Relaxed crystal structures

ZrVC2 (R-3m), relaxed in r2SCAN:
{"group": "R-3m", "cell": {"a": 3.138, "c": 15.322}, "sites": [["Zr", "3a", 0, 0, 0], ["V", "3b", 0, 0, 0.5], ["C", "6c", 0, 0, 0.2412]]}
